Relaxed structures: KRbH2F4

Hydrostatic pressure was applied to KRbH2F4. The atoms and the lattice relaxed at each pressure.

KRbH2F4 (I422), relaxed in r2SCAN (our DFT code):
{"group": "I422", "cell": {"a": 5.742, "c": 6.993}, "sites": [["F", "8j", 0.1402, 0.3598, 0.25], ["H", "4d", 0, 0.5, 0.25], ["K", "2a", 0, 0, 0], ["Rb", "2b", 0, 0, 0.5]]}

KRbH2F4 (I422), relaxed in OFR2 (VASP):
{"group": "I422", "cell": {"a": 5.703, "c": 6.93}, "sites": [["F", "8j", 0.1423, 0.3577, 0.25], ["H", "4d", 0, 0.5, 0.25], ["K", "2a", 0, 0, 0], ["Rb", "2b", 0, 0, 0.5]]}

KRbH2F4 (I422), relaxed in r2SCAN+D3(BJ)-ATM (our DFT code):
{"group": "I422", "cell": {"a": 5.72, "c": 6.953}, "sites": [["F", "8j", 0.1406, 0.3594, 0.25], ["H", "4d", 0, 0.5, 0.25], ["K", "2a", 0, 0, 0], ["Rb", "2b", 0, 0, 0.5]]}

KRbH2F4 (I422), relaxed in PBE0 (VASP):
{"group": "I422", "cell": {"a": 5.813, "c": 7.077}, "sites": [["F", "8j", 0.1383, 0.3617, 0.25], ["H", "4d", 0, 0.5, 0.25], ["K", "2a", 0, 0, 0], ["Rb", "2b", 0, 0, 0.5]]}

KRbH2F4 (I422), at 2 GPa, relaxed in r2SCAN (our DFT code):
{"group": "I422", "cell": {"a": 5.64, "c": 6.836}, "sites": [["F", "8j", 0.1423, 0.3577, 0.25], ["H", "4d", 0, 0.5, 0.25], ["K", "2a", 0, 0, 0], ["Rb", "2b", 0, 0, 0.5]]}

KRbH2F4 (I422), at 2 GPa, relaxed in PBEsol (VASP):
{"group": "I422", "cell": {"a": 5.637, "c": 6.814}, "sites": [["F", "8j", 0.1435, 0.3565, 0.25], ["H", "4d", 0, 0.5, 0.25], ["K", "2a", 0, 0, 0], ["Rb", "2b", 0, 0, 0.5]]}

KRbH2F4 (I422), at 2 GPa, relaxed in OFR2 (VASP):
{"group": "I422", "cell": {"a": 5.607, "c": 6.773}, "sites": [["F", "8j", 0.1443, 0.3557, 0.25], ["H", "4d", 0, 0.5, 0.25], ["K", "2a", 0, 0, 0], ["Rb", "2b", 0, 0, 0.5]]}

KRbH2F4 (I422), at 2 GPa, relaxed in r2SCAN+D3(BJ)-ATM (our DFT code):
{"group": "I422", "cell": {"a": 5.623, "c": 6.802}, "sites": [["F", "8j", 0.1426, 0.3574, 0.25], ["H", "4d", 0, 0.5, 0.25], ["K", "2a", 0, 0, 0], ["Rb", "2b", 0, 0, 0.5]]}

KRbH2F4 (I422), at 2 GPa, relaxed in PBE0 (VASP):
{"group": "I422", "cell": {"a": 5.695, "c": 6.898}, "sites": [["F", "8j", 0.1407, 0.3593, 0.25], ["H", "4d", 0, 0.5, 0.25], ["K", "2a", 0, 0, 0], ["Rb", "2b", 0, 0, 0.5]]}

KRbH2F4 (I422), at 2 GPa, relaxed in HSE06 (our DFT code):
{"group": "I422", "cell": {"a": 5.699, "c": 6.91}, "sites": [["F", "8j", 0.1402, 0.3598, 0.25], ["H", "4d", 0, 0.5, 0.25], ["K", "2a", 0, 0, 0], ["Rb", "2b", 0, 0, 0.5]]}

KRbH2F4 (I422), at 2 GPa, relaxed in LDA (SIESTA):
{"group": "I422", "cell": {"a": 5.492, "c": 6.667}, "sites": [["F", "8j", 0.1474, 0.3526, 0.25], ["H", "4d", 0, 0.5, 0.25], ["K", "2a", 0, 0, 0], ["Rb", "2b", 0, 0, 0.5]]}

KRbH2F4 (I422), at 4 GPa, relaxed in r2SCAN (our DFT code):
{"group": "I422", "cell": {"a": 5.564, "c": 6.716}, "sites": [["F", "8j", 0.1438, 0.3562, 0.25], ["H", "4d", 0, 0.5, 0.25], ["K", "2a", 0, 0, 0], ["Rb", "2b", 0, 0, 0.5]]}

KRbH2F4 (I422), at 4 GPa, relaxed in PBEsol (VASP):
{"group": "I422", "cell": {"a": 5.557, "c": 6.689}, "sites": [["F", "8j", 0.1452, 0.3548, 0.25], ["H", "4d", 0, 0.5, 0.25], ["K", "2a", 0, 0, 0], ["Rb", "2b", 0, 0, 0.5]]}

KRbH2F4 (I422), at 4 GPa, relaxed in OFR2 (VASP):
{"group": "I422", "cell": {"a": 5.533, "c": 6.656}, "sites": [["F", "8j", 0.1458, 0.3542, 0.25], ["H", "4d", 0, 0.5, 0.25], ["K", "2a", 0, 0, 0], ["Rb", "2b", 0, 0, 0.5]]}

KRbH2F4 (I422), at 4 GPa, relaxed in r2SCAN+D3(BJ)-ATM (our DFT code):
{"group": "I422", "cell": {"a": 5.55, "c": 6.687}, "sites": [["F", "8j", 0.1441, 0.3559, 0.25], ["H", "4d", 0, 0.5, 0.25], ["K", "2a", 0, 0, 0], ["Rb", "2b", 0, 0, 0.5]]}

KRbH2F4 (I422), at 4 GPa, relaxed in PBE0 (VASP):
{"group": "I422", "cell": {"a": 5.61, "c": 6.767}, "sites": [["F", "8j", 0.1424, 0.3576, 0.25], ["H", "4d", 0, 0.5, 0.25], ["K", "2a", 0, 0, 0], ["Rb", "2b", 0, 0, 0.5]]}

KRbH2F4 (I422), at 4 GPa, relaxed in HSE06 (our DFT code):
{"group": "I422", "cell": {"a": 5.612, "c": 6.775}, "sites": [["F", "8j", 0.142, 0.358, 0.25], ["H", "4d", 0, 0.5, 0.25], ["K", "2a", 0, 0, 0], ["Rb", "2b", 0, 0, 0.5]]}

KRbH2F4 (I422), at 4 GPa, relaxed in LDA (SIESTA):
{"group": "I422", "cell": {"a": 5.428, "c": 6.579}, "sites": [["F", "8j", 0.1486, 0.3514, 0.25], ["H", "4d", 0, 0.5, 0.25], ["K", "2a", 0, 0, 0], ["Rb", "2b", 0, 0, 0.5]]}

KRbH2F4 (I422), at 8 GPa, relaxed in r2SCAN (our DFT code):
{"group": "I422", "cell": {"a": 5.452, "c": 6.537}, "sites": [["F", "8j", 0.1461, 0.3539, 0.25], ["H", "4d", 0, 0.5, 0.25], ["K", "2a", 0, 0, 0], ["Rb", "2b", 0, 0, 0.5]]}

KRbH2F4 (I422), at 8 GPa, relaxed in PBEsol (VASP):
{"group": "I422", "cell": {"a": 5.443, "c": 6.504}, "sites": [["F", "8j", 0.1475, 0.3525, 0.25], ["H", "4d", 0, 0.5, 0.25], ["K", "2a", 0, 0, 0], ["Rb", "2b", 0, 0, 0.5]]}

KRbH2F4 (I422), at 8 GPa, relaxed in LDA (our DFT code):
{"group": "I422", "cell": {"a": 5.348, "c": 6.384}, "sites": [["F", "8j", 0.1492, 0.3508, 0.25], ["H", "4d", 0, 0.5, 0.25], ["K", "2a", 0, 0, 0], ["Rb", "2b", 0, 0, 0.5]]}

KRbH2F4 (I422), at 8 GPa, relaxed in OFR2 (VASP):
{"group": "I422", "cell": {"a": 5.426, "c": 6.485}, "sites": [["F", "8j", 0.1479, 0.3521, 0.25], ["H", "4d", 0, 0.5, 0.25], ["K", "2a", 0, 0, 0], ["Rb", "2b", 0, 0, 0.5]]}

KRbH2F4 (I422), at 8 GPa, relaxed in r2SCAN+D3(BJ)-ATM (our DFT code):
{"group": "I422", "cell": {"a": 5.441, "c": 6.511}, "sites": [["F", "8j", 0.1463, 0.3537, 0.25], ["H", "4d", 0, 0.5, 0.25], ["K", "2a", 0, 0, 0], ["Rb", "2b", 0, 0, 0.5]]}

KRbH2F4 (I422), at 8 GPa, relaxed in PBE0 (VASP):
{"group": "I422", "cell": {"a": 5.488, "c": 6.576}, "sites": [["F", "8j", 0.1448, 0.3552, 0.25], ["H", "4d", 0, 0.5, 0.25], ["K", "2a", 0, 0, 0], ["Rb", "2b", 0, 0, 0.5]]}

KRbH2F4 (I422), at 8 GPa, relaxed in HSE06 (our DFT code):
{"group": "I422", "cell": {"a": 5.486, "c": 6.577}, "sites": [["F", "8j", 0.1445, 0.3555, 0.25], ["H", "4d", 0, 0.5, 0.25], ["K", "2a", 0, 0, 0], ["Rb", "2b", 0, 0, 0.5]]}
